Relaxed structures: Fm-3m KCl(100) on I-4 ZnIn2Te4(001)

4 cells of KCl(100) on 2 of ZnIn2Te4(001), with [001] along [010]; the film is strained by −1.4% and −1.4% in the plane and +0.5% along its normal. The learned potential PET-MAD placed the film on the substrate, for up to three pairs of terminations. DFT then relaxed up to 6 Å on each side of the interface, with the rest of the substrate held and the rest of the film rigid, and the same atoms of each slab alone.

The interface (24 Cl, 16 In, 24 K, 32 Te and 8 Zn atoms), relaxed in r2SCAN+rVV10:
104
Lattice="0 6.1529 0 -12.3058 0 0 0 0 56" pbc="T T F"
Te -7.556 1.841 7.548
Te -10.901 4.318 7.553
Te -1.192 1.985 7.701
Te -4.968 4.168 7.696
In -3.076 6.149 8.047
In -6.428 0.038 9.25
Zn -9.231 3.079 9.155
In -12.042 6.115 9.252
Zn -3.082 3.077 9.351
Te -4.408 1.337 10.88
Te -1.75 4.812 10.88
Te -10.449 1.47 10.955
Te -8.009 4.682 10.959
In -6.153 3.076 12.324
In 0 3.076 12.324
Te -7.782 1.31 13.783
Te -1.629 1.31 13.783
Te -10.677 4.843 13.783
Te -4.524 4.843 13.783
Zn -6.153 0 15.42
Zn 0 0 15.42
In -9.229 3.076 15.42
In -3.077 3.076 15.42
Te -10.996 1.629 17.057
Te -4.843 1.629 17.057
Te -7.463 4.524 17.057
Te -1.31 4.524 17.057
In -9.229 0 18.516
In -3.077 0 18.516
Te -7.6 1.766 19.975
Te -1.447 1.766 19.975
Te -10.859 4.387 19.975
Te -4.705 4.387 19.975
In -6.153 0 21.612
In 0 0 21.612
Zn -9.229 3.076 21.612
Zn -3.077 3.076 21.612
Te -10.54 1.447 23.248
Te -4.387 1.447 23.248
Te -7.919 4.705 23.248
Te -1.766 4.705 23.248
In -6.153 3.076 24.707
In 0 3.076 24.707
Te -7.818 1.26 26.128
Te -1.664 1.315 26.105
Te -4.49 4.834 26.107
Te -10.639 4.89 26.126
Zn -6.042 0.049 27.733
In -9.232 3.072 27.712
Zn -0.113 6.1 27.729
In -3.078 3.073 27.831
Te -4.879 1.653 29.367
Te -11.176 1.822 29.411
Te -7.293 4.326 29.411
Te -1.266 4.486 29.362
In -9.244 6.14 30.215
Cl -7.938 1.205 32.404
Cl -10.552 4.919 32.4
K -4.576 1.424 32.716
K -1.614 4.698 32.711
K -10.953 1.845 32.866
K -7.539 4.277 32.864
Cl -1.568 1.608 33.003
Cl -4.619 4.514 33.005
K -7.725 1.415 35.901
Cl -4.707 1.478 35.949
Cl -10.779 1.595 35.934
Cl -7.744 4.497 35.931
K -10.798 4.678 35.903
K -1.616 1.543 35.977
K -4.599 4.555 35.978
Cl -1.51 4.621 35.95
K -10.805 1.504 39.067
Cl -7.729 1.504 39.067
K -4.652 1.504 39.067
Cl -1.576 1.504 39.067
Cl -10.805 4.58 39.067
K -7.729 4.58 39.067
Cl -4.652 4.58 39.067
K -1.576 4.58 39.067
Cl -10.805 1.504 42.204
K -7.729 1.504 42.204
Cl -4.652 1.504 42.204
K -1.576 1.504 42.204
K -10.805 4.58 42.204
Cl -7.729 4.58 42.204
K -4.652 4.58 42.204
Cl -1.576 4.58 42.204
K -10.796 1.51 45.337
Cl -7.722 1.509 45.338
K -4.643 1.51 45.337
Cl -1.569 1.509 45.338
Cl -10.798 4.586 45.338
K -7.719 4.587 45.337
Cl -4.645 4.586 45.338
K -1.567 4.587 45.337
K -7.725 1.508 48.44
K -1.572 1.508 48.44
K -10.802 4.585 48.44
K -4.649 4.585 48.44
Cl -10.802 1.509 48.466
Cl -4.649 1.509 48.466
Cl -7.726 4.585 48.466
Cl -1.573 4.585 48.466

The strained slab of Fm-3m KCl(100) alone (24 Cl and 24 K atoms), relaxed in r2SCAN+rVV10:
48
Lattice="0 6.1529 0 -12.3058 0 0 0 0 28.8" pbc="T T F"
K -10.799 1.502 6.59
Cl -7.725 1.501 6.579
K -4.644 1.499 6.596
Cl -1.569 1.499 6.576
Cl -10.798 4.58 6.571
K -7.72 4.58 6.601
Cl -4.646 4.576 6.569
K -1.57 4.574 6.601
Cl -10.804 1.496 9.698
K -7.725 1.486 9.704
Cl -4.654 1.49 9.697
K -1.578 1.491 9.698
K -10.798 4.578 9.692
Cl -7.72 4.564 9.703
K -4.647 4.567 9.692
Cl -1.572 4.569 9.702
K -10.814 1.494 12.832
Cl -7.738 1.494 12.832
K -4.661 1.494 12.832
Cl -1.585 1.494 12.832
Cl -10.814 4.571 12.832
K -7.738 4.571 12.832
Cl -4.661 4.571 12.832
K -1.585 4.571 12.832
Cl -10.814 1.494 15.969
K -7.738 1.494 15.969
Cl -4.661 1.494 15.969
K -1.585 1.494 15.969
K -10.814 4.571 15.969
Cl -7.738 4.571 15.969
K -4.661 4.571 15.969
Cl -1.585 4.571 15.969
K -10.805 1.501 19.102
Cl -7.731 1.5 19.103
K -4.652 1.501 19.102
Cl -1.577 1.5 19.103
Cl -10.807 4.577 19.103
K -7.728 4.577 19.102
Cl -4.654 4.577 19.103
K -1.575 4.577 19.102
Cl -10.811 1.499 22.231
K -7.734 1.499 22.206
Cl -4.658 1.499 22.231
K -1.581 1.499 22.206
K -10.81 4.575 22.206
Cl -7.734 4.576 22.231
K -4.657 4.575 22.206
Cl -1.581 4.576 22.231
